Relaxed structures: I4/mcm W5Si3(101) on Fm-3m Al(111)

1 cell of W5Si3(101) on 8 of Al(111), with [11-1] along [2-31]; the film is strained by +4.3% and +1.5% in the plane and −2.0% along its normal. The learned potential PET-MAD placed the film on the substrate, for up to three pairs of terminations. DFT then relaxed up to 6 Å on each side of the interface, with the rest of the substrate held and the rest of the film rigid, and the same atoms of each slab alone.

The interface (48 Al, 18 Si and 30 W atoms), relaxed in r2SCAN+rVV10:
96
Lattice="-1.4063 7.3076 0 -7.0317 -2.4359 0 0 0 38.4" pbc="T T F"
Al -5.627 -1.633 6.836
Al -7.034 0.803 6.836
Al -4.221 0.803 6.836
Al -1.408 0.803 6.836
Al -5.627 3.239 6.836
Al -2.814 3.239 6.836
Al -4.221 5.675 6.836
Al -1.408 5.675 6.836
Al -7.03 -0.816 9.154
Al -4.217 -0.816 9.154
Al -5.624 1.62 9.154
Al -2.811 1.62 9.154
Al -7.03 4.056 9.154
Al -4.217 4.056 9.154
Al -1.405 4.056 9.154
Al -2.811 6.492 9.154
Al -5.625 0 11.451
Al -2.813 0 11.451
Al 0 0 11.451
Al -7.032 2.436 11.451
Al -4.219 2.436 11.451
Al -1.406 2.436 11.451
Al -5.625 4.872 11.451
Al -2.813 4.872 11.451
Al -5.625 -1.624 13.747
Al -7.032 0.812 13.747
Al -4.219 0.812 13.747
Al -1.406 0.812 13.747
Al -5.625 3.248 13.747
Al -2.813 3.248 13.747
Al -4.219 5.684 13.747
Al -1.406 5.684 13.747
Al -7.012 -0.823 16.005
Al -4.186 -0.812 16.015
Al -5.63 1.635 16.011
Al -2.784 1.626 15.982
Al -7.02 4.04 16.01
Al -4.186 4.077 16.01
Al -1.43 4.07 16.039
Al -2.812 6.475 16.02
Al -1.387 2.321 18.23
Al -4.186 2.488 18.172
Al -1.431 7.241 18.198
Al -2.798 -0.015 18.306
Al -6.966 2.466 18.326
Al -5.625 4.881 18.256
Al -5.599 0.148 18.36
Al -2.665 4.812 19.047
W -5.744 -1.528 20.335
W -7.431 0.871 20.414
Si -2.847 2.525 20.46
W -5.261 3.304 20.507
Si -4.64 5.885 20.515
W -1.397 0.375 20.585
Si -7.847 3.475 20.863
W -4.444 0.74 21.359
W -2.81 4.708 21.965
Si -6.436 -0.503 22.506
W -6.85 2.011 22.633
Si -2.595 -0.422 22.701
W -5.872 5.013 22.696
W -1.92 2.204 22.892
Si -4.351 2.961 23.027
W -1.465 6.937 23.388
W -4.544 0.619 24.132
Si -1.649 4.522 24.464
W -6.227 3.045 24.828
W -4.023 5.306 24.78
Si -2.006 0.603 24.855
W -7.11 0.074 24.986
Si -5.205 -1.634 25.193
W -3.267 2.81 25.606
W -1.558 6.751 26.247
Si -5.249 1.449 26.656
W -3.337 -0.246 26.887
Si -1.402 1.66 26.978
W -5.611 4.086 27.012
W -7.784 1.838 27.109
Si -3.16 5.074 27.411
W -5.916 -0.805 27.759
W -3.329 2.676 28.373
Si -7.53 4.116 28.774
W -1.496 0.06 28.953
Si -0.811 2.715 29.11
W -5.046 5.083 29.243
Si -4.048 0.382 29.306
W -5.934 2.093 29.257
W -2.103 4.855 29.969
W -6.09 -0.952 30.514
W -2.193 1.779 30.928
Si -4.025 3.642 31.192
W -6.606 3.709 31.172
W -3.178 -0.916 31.327
Si -2.07 7 31.447
Si -7.372 1.196 31.475
W -4.796 1.201 31.581

The strained slab of I4/mcm W5Si3(101) alone (18 Si and 30 W atoms), relaxed in r2SCAN+rVV10:
48
Lattice="-1.4063 7.3076 0 -7.0317 -2.4359 0 0 0 25.6" pbc="T T F"
Si -7.947 3.279 7.203
W -5.75 -1.615 7.348
Si -2.797 2.514 7.262
Si -4.613 5.873 7.268
W -7.335 0.7 7.381
W -5.409 3.306 7.532
W -1.293 0.361 7.755
W -4.42 0.736 8.191
W -2.738 4.709 8.791
Si -6.421 -0.46 9.441
W -6.888 2.12 9.395
Si -2.635 -0.475 9.606
W -5.857 5.06 9.555
W -1.959 2.194 9.758
Si -4.354 2.973 9.883
W -1.457 6.91 10.239
W -4.549 0.652 11.016
Si -1.639 4.517 11.293
Si -1.996 0.601 11.721
W -6.222 3.054 11.691
W -3.979 5.295 11.663
W -7.113 0.115 11.847
Si -5.197 -1.614 12.063
W -3.26 2.83 12.476
W -1.551 6.771 13.117
Si -5.242 1.47 13.526
W -3.329 -0.226 13.757
Si -1.394 1.68 13.848
W -5.604 4.106 13.882
W -7.777 1.858 13.979
Si -3.152 5.094 14.281
W -5.909 -0.785 14.629
W -3.321 2.696 15.243
Si -7.522 4.136 15.644
W -1.488 0.08 15.823
Si -0.803 2.735 15.98
W -5.926 2.113 16.127
W -5.038 5.104 16.113
Si -4.041 0.402 16.176
W -2.096 4.875 16.839
W -6.082 -0.931 17.384
W -2.186 1.799 17.798
W -6.598 3.729 18.042
Si -4.017 3.662 18.061
W -3.171 -0.896 18.197
Si -7.365 1.216 18.345
Si -2.062 7.02 18.317
W -4.789 1.221 18.451

The interface (48 Al, 18 Si and 30 W atoms), relaxed in r2SCAN+rVV10:
96
Lattice="-1.4063 7.3076 0 -7.0317 -2.4359 0 0 0 38.4" pbc="T T F"
Al -5.627 -1.633 6.645
Al -7.034 0.803 6.645
Al -4.221 0.803 6.645
Al -1.408 0.803 6.645
Al -5.627 3.239 6.645
Al -2.814 3.239 6.645
Al -4.221 5.675 6.645
Al -1.408 5.675 6.645
Al -7.03 -0.816 8.963
Al -4.217 -0.816 8.963
Al -5.624 1.62 8.963
Al -2.811 1.62 8.963
Al -7.03 4.056 8.963
Al -4.217 4.056 8.963
Al -1.405 4.056 8.963
Al -2.811 6.492 8.963
Al -5.625 0 11.26
Al -2.813 0 11.26
Al 0 0 11.26
Al -7.032 2.436 11.26
Al -4.219 2.436 11.26
Al -1.406 2.436 11.26
Al -5.625 4.872 11.26
Al -2.813 4.872 11.26
Al -5.625 -1.624 13.556
Al -7.032 0.812 13.556
Al -4.219 0.812 13.556
Al -1.406 0.812 13.556
Al -5.625 3.248 13.556
Al -2.813 3.248 13.556
Al -4.219 5.684 13.556
Al -1.406 5.684 13.556
Al -7.041 -0.824 15.805
Al -4.209 -0.806 15.759
Al -2.796 1.667 15.844
Al -7.014 4.075 15.828
Al -2.771 6.456 15.772
Al -5.601 1.721 15.884
Al -4.206 4.067 15.858
Al -1.323 4.062 15.88
Al -2.623 0.014 17.924
Al -5.745 0.081 17.907
Al -2.826 4.77 18.035
Al -5.661 4.709 18.071
Al -1.427 7.24 18.092
Al -1.347 2.347 18.181
Al -4.298 2.288 18.569
Al -7.236 2.448 18.783
W -4.165 -0.609 19.783
W -2.391 3.445 20.273
Si -6.126 -1.925 20.579
W -6.496 0.583 20.556
Si -3.579 5.543 20.642
W -5.524 3.732 20.691
W -1.639 0.797 20.772
Si -4.023 1.648 21.147
W -1.106 5.569 21.534
W -4.204 -0.778 22.364
Si -1.258 3.145 22.561
W -5.899 1.645 22.834
W -3.719 3.966 22.842
Si -3.087 6.556 22.873
W -6.792 -1.335 23.047
Si -6.291 4.25 23.235
W -2.915 1.47 23.609
W -1.223 5.371 24.339
Si -4.914 0.119 24.75
Si -1.08 0.266 25.046
W -5.309 2.707 25.046
W -4.415 5.719 24.958
W -7.449 0.436 25.157
Si -2.842 3.679 25.386
W -6.994 5.143 25.799
W -3.029 1.286 26.44
Si -7.181 2.747 26.849
W -2.57 5.998 27.104
Si -0.485 1.31 27.17
W -4.709 3.743 27.194
W -5.591 0.745 27.301
Si -3.714 -0.952 27.558
W -1.781 3.467 27.947
W -7.114 4.996 28.61
Si -3.752 2.092 28.97
W -1.847 0.452 29.127
Si -6.884 -0.073 29.305
W -6.272 2.486 29.414
W -4.158 4.785 29.379
Si -1.675 5.696 29.712
W -4.396 -0.173 30.179
W -1.833 3.23 30.598
W -0.171 0.729 31.105
Si -6.107 4.774 31.212
W -4.517 2.782 31.316
W -3.527 5.947 31.43
Si -6.384 0.903 31.545
Si -2.651 1.073 31.69

The strained slab of I4/mcm W5Si3(101) alone (18 Si and 30 W atoms), relaxed in r2SCAN+rVV10:
48
Lattice="-1.4063 7.3076 0 -7.0317 -2.4359 0 0 0 25.6" pbc="T T F"
W -4.257 -0.91 6.891
Si -6.42 -2.105 7.35
Si -4.459 1.495 7.473
Si -3.502 5.41 7.479
W -6.786 0.341 7.814
W -2.594 3.151 7.862
W -5.596 3.84 7.877
W -1.942 0.64 7.96
W -1.197 5.512 8.632
W -4.25 -0.726 9.338
W -5.812 1.674 9.836
Si -1.202 3.285 9.883
W -3.772 4.085 9.968
Si -3.114 6.567 9.975
W -6.841 -1.31 10.055
Si -6.348 4.282 10.283
W -2.921 1.514 10.611
W -1.211 5.442 11.44
Si -4.929 0.188 11.781
Si -1.083 0.316 12.12
W -5.312 2.756 12.12
W -4.457 5.822 12.053
W -7.452 0.486 12.23
Si -2.846 3.729 12.46
W -6.998 5.193 12.873
W -3.032 1.336 13.514
Si -7.184 2.796 13.923
Si -0.489 1.36 14.244
W -2.573 6.048 14.178
W -4.712 3.792 14.268
W -5.594 0.795 14.375
Si -3.717 -0.902 14.632
W -1.784 3.517 15.021
W -7.117 5.046 15.684
Si -3.756 2.142 16.043
W -1.85 0.502 16.201
Si -6.887 -0.023 16.378
W -6.275 2.536 16.488
W -4.161 4.835 16.453
Si -1.679 5.746 16.785
W -4.399 -0.123 17.253
W -1.836 3.28 17.672
W -0.175 0.779 18.179
Si -6.111 4.824 18.286
W -4.52 2.832 18.39
W -3.531 5.996 18.504
Si -6.388 0.953 18.619
Si -2.654 1.123 18.764

The interface (48 Al, 18 Si and 30 W atoms), relaxed in r2SCAN+rVV10:
96
Lattice="-1.4063 7.3076 0 -7.0317 -2.4359 0 0 0 38.4" pbc="T T F"
Al -5.627 -1.633 6.55
Al -7.034 0.803 6.55
Al -4.221 0.803 6.55
Al -1.408 0.803 6.55
Al -5.627 3.239 6.55
Al -2.814 3.239 6.55
Al -4.221 5.675 6.55
Al -1.408 5.675 6.55
Al -7.03 -0.816 8.868
Al -4.217 -0.816 8.868
Al -5.624 1.62 8.868
Al -2.811 1.62 8.868
Al -7.03 4.056 8.868
Al -4.217 4.056 8.868
Al -1.405 4.056 8.868
Al -2.811 6.492 8.868
Al -5.625 0 11.164
Al -2.813 0 11.164
Al 0 0 11.164
Al -7.032 2.436 11.164
Al -4.219 2.436 11.164
Al -1.406 2.436 11.164
Al -5.625 4.872 11.164
Al -2.813 4.872 11.164
Al -5.625 -1.624 13.461
Al -7.032 0.812 13.461
Al -4.219 0.812 13.461
Al -1.406 0.812 13.461
Al -5.625 3.248 13.461
Al -2.813 3.248 13.461
Al -4.219 5.684 13.461
Al -1.406 5.684 13.461
Al -7.013 -0.84 15.747
Al -4.199 -0.802 15.733
Al -5.631 1.604 15.744
Al -2.78 1.622 15.695
Al -7.032 4.038 15.716
Al -4.187 4.077 15.703
Al -1.413 4.055 15.728
Al -2.796 6.464 15.785
Al -1.4 2.306 17.942
Al -4.219 2.467 17.856
Al -5.601 4.906 17.906
Al -6.978 -2.397 18.026
Al -2.833 0.014 17.993
Al -6.941 2.511 17.975
Al -5.608 0.06 18.375
Al -2.713 4.935 18.753
W -7.554 1.035 20.036
Si -2.931 2.613 20.12
W -5.333 3.419 20.117
Si -4.816 5.971 20.125
W -1.452 0.434 20.26
Si -7.82 3.807 20.532
W -4.539 0.793 20.98
W -2.836 4.835 21.566
Si -6.553 -0.577 21.744
W -6.926 2.057 22.249
W -5.995 5.111 22.244
Si -2.686 -0.344 22.294
W -1.97 2.292 22.495
Si -4.41 3.067 22.605
W -1.519 7.028 23
W -4.608 0.701 23.746
Si -1.725 4.607 24.073
W -4.109 5.397 24.345
Si -2.066 0.693 24.446
W -6.288 3.118 24.406
W -7.134 0.147 24.529
Si -5.254 -1.562 24.788
W -3.316 2.901 25.189
W -1.607 6.843 25.83
Si -5.298 1.541 26.239
W -3.386 -0.155 26.471
Si -1.459 1.721 26.582
W -5.689 4.162 26.583
W -7.832 1.892 26.694
Si -3.237 5.138 26.909
W -5.965 -0.714 27.316
W -3.397 2.767 27.967
Si -7.567 4.237 28.37
W -1.547 0.147 28.562
Si -0.861 2.759 28.709
W -5.072 5.19 28.8
Si -4.081 0.483 28.914
W -6.022 2.194 28.854
W -2.159 4.93 29.424
W -6.037 -0.853 30.077
W -2.313 1.949 30.569
W -6.816 3.745 30.813
Si -4.228 3.758 30.816
W -2.985 -0.874 30.91
Si -7.326 1.167 31.086
W -4.792 1.292 31.177
Si -0.655 0.09 31.321
W -2.234 4.955 31.866

The strained slab of I4/mcm W5Si3(101) alone (18 Si and 30 W atoms), relaxed in r2SCAN+rVV10:
48
Lattice="-1.4063 7.3076 0 -7.0317 -2.4359 0 0 0 25.6" pbc="T T F"
Si -2.944 2.724 6.832
W -7.54 0.83 7.041
Si -4.713 5.965 6.975
W -5.344 3.418 7.215
Si -7.867 3.895 7.293
W -1.418 0.694 7.431
W -4.378 0.879 7.928
W -2.732 4.827 8.435
Si -6.429 -0.461 8.793
W -6.952 2.137 9.054
W -6.004 5.094 9.131
Si -2.677 -0.419 9.216
W -1.994 2.309 9.401
Si -4.389 3.096 9.561
W -1.515 7.068 9.876
W -4.599 0.731 10.641
Si -1.702 4.615 10.974
W -4.079 5.36 11.24
W -6.299 3.106 11.312
W -7.14 0.141 11.431
Si -2.06 0.688 11.355
Si -5.244 -1.566 11.681
W -3.319 2.889 12.095
W -1.61 6.83 12.736
Si -5.301 1.529 13.145
W -3.389 -0.167 13.376
Si -1.462 1.708 13.488
W -5.692 4.15 13.488
W -7.835 1.879 13.599
Si -3.24 5.126 13.814
W -5.969 -0.727 14.221
W -3.4 2.754 14.872
Si -7.57 4.224 15.275
W -1.55 0.135 15.467
Si -0.865 2.747 15.615
W -5.076 5.178 15.706
Si -4.085 0.471 15.819
W -6.025 2.181 15.76
W -2.163 4.918 16.329
W -6.04 -0.865 16.983
W -2.316 1.936 17.474
W -6.82 3.733 17.719
Si -4.231 3.746 17.721
W -2.988 -0.886 17.816
Si -7.329 1.155 17.991
W -4.796 1.28 18.082
Si -0.658 0.078 18.226
W -2.237 4.942 18.771
